Relaxed structures: ZnTe/Cd0.75Mg0.25S0.375Se0.625 on ZnTe(001)

Each layer is strained to the substrate's lattice, and an alloy is one quasirandom cell.

Bulk Cd0.75Mg0.25S0.375Se0.625, strained in its (001) plane (12 Cd, 4 Mg, 6 S and 10 Se atoms), relaxed in r2SCAN+rVV10:
32
Lattice="8.6083 0 0 0 8.6083 0 0 0 11.5734" pbc="T T T"
Cd 0.023 0.022 0.821
Mg 0.061 4.301 0.802
Mg 4.193 4.299 0.813
Cd 4.292 0.031 0.861
Se 6.451 4.297 2.102
S 6.479 0.003 2.191
S 2.118 4.252 2.165
S 2.137 0.062 2.255
Mg 2.071 2.176 3.526
Cd 2.102 6.444 3.524
Cd 6.521 2.114 3.617
Cd 6.526 6.489 3.601
Se 4.227 2.128 4.942
S 0.081 2.134 4.969
S 0.036 6.469 5.023
Se 4.286 6.47 5.014
Cd 0.084 0.011 6.424
Cd 0.037 4.287 6.365
Cd 4.236 0.021 6.537
Cd 4.293 4.273 6.47
Se 6.491 0.005 7.927
Se 6.495 4.294 7.91
S 2.127 0.046 7.979
Se 2.132 4.243 7.981
Mg 2.128 2.068 9.375
Cd 2.157 6.508 9.367
Cd 6.452 2.156 9.473
Cd 6.465 6.446 9.451
Se 0.07 2.197 10.898
Se 4.215 2.192 10.893
Se 0.035 6.426 10.947
Se 4.28 6.435 10.954

A superlattice of the two layers (17 Cd, 7 Mg, 11 S, 13 Se, 24 Te and 24 Zn atoms), relaxed in r2SCAN:
96
Lattice="8.6083 0 0 0 8.6083 0 0 0 35.6552" pbc="T T T"
Zn 0.024 0.011 0.673
Zn 4.284 0.019 0.743
Zn 0.017 4.302 0.681
Zn 4.296 4.293 0.75
Te 6.477 0.009 2.203
Te 2.137 4.305 2.247
Te 6.479 4.297 2.214
Te 2.134 0.001 2.25
Zn 6.467 2.15 3.749
Zn 6.467 6.459 3.734
Zn 2.144 2.153 3.77
Zn 2.145 6.456 3.769
Te 4.311 2.152 5.278
Te 8.604 2.152 5.298
Te 4.315 6.456 5.273
Te 8.601 6.456 5.293
Zn 4.309 4.306 6.814
Zn 8.605 4.306 6.826
Zn 4.309 8.607 6.813
Zn 8.606 8.607 6.825
Te 2.156 -0.001 8.345
Te 2.156 4.304 8.347
Te 6.455 0 8.35
Te 6.454 4.304 8.352
Zn 2.152 2.151 9.883
Zn 6.456 2.151 9.884
Zn 2.152 6.457 9.882
Zn 6.456 6.457 9.883
Te 4.305 2.149 11.412
Te 8.606 2.15 11.415
Te 4.305 6.459 11.409
Te 8.607 6.459 11.411
Zn 4.305 4.307 12.937
Zn 8.606 4.307 12.944
Zn 4.308 8.607 12.948
Zn 8.599 8.606 12.954
Te 2.156 4.307 14.462
Te 6.451 4.31 14.471
Te 2.153 8.606 14.468
Te 6.45 8.604 14.493
Zn 2.158 2.15 15.992
Zn 6.448 2.159 16.01
Zn 6.447 6.45 16.03
Zn 2.159 6.459 16.003
Te 0.007 2.201 17.5
Te 4.294 2.199 17.532
Te 0.013 6.414 17.52
Te 4.288 6.417 17.556
Cd 0.01 0.011 19.23
Cd 4.291 0.014 19.286
Mg 0.073 4.298 19.28
Mg 4.213 4.296 19.327
S 2.121 4.239 20.648
Se 6.471 4.306 20.602
S 2.125 0.057 20.696
S 6.478 8.607 20.655
Mg 2.073 2.147 22.013
Cd 2.09 6.455 22.014
Cd 6.522 2.101 22.105
Cd 6.521 6.508 22.105
Se 4.223 2.132 23.435
S 0.085 2.133 23.463
S 0.033 6.475 23.529
Se 4.274 6.479 23.512
Cd 0.077 0.019 24.945
Cd 0.032 4.286 24.878
Cd 4.229 0.03 25.05
Cd 4.285 4.279 24.978
Se 6.487 4.299 26.429
Se 6.482 0.006 26.453
S 2.125 0.053 26.503
Se 2.129 4.247 26.5
Mg 2.146 2.076 27.9
Cd 2.152 6.513 27.905
Cd 6.455 2.162 28.006
Cd 6.456 6.446 27.993
Se 0.085 2.19 29.422
Se 4.216 2.187 29.432
Se 0.033 6.423 29.491
Se 4.271 6.426 29.505
Cd 0.02 0.025 30.947
Mg 0.093 4.284 30.906
Mg 4.197 4.282 30.939
Cd 4.281 0.029 30.991
Se 6.469 4.291 32.193
S 6.473 0.013 32.323
S 2.126 4.236 32.302
S 2.129 0.062 32.404
Mg 2.068 2.169 33.69
Cd 2.085 6.434 33.676
Cd 6.531 6.475 33.71
Cd 6.53 2.136 33.751
S 0.07 2.158 35.144
Se 4.241 2.159 35.108
S 0.014 6.456 35.182
Se 4.296 6.455 35.151
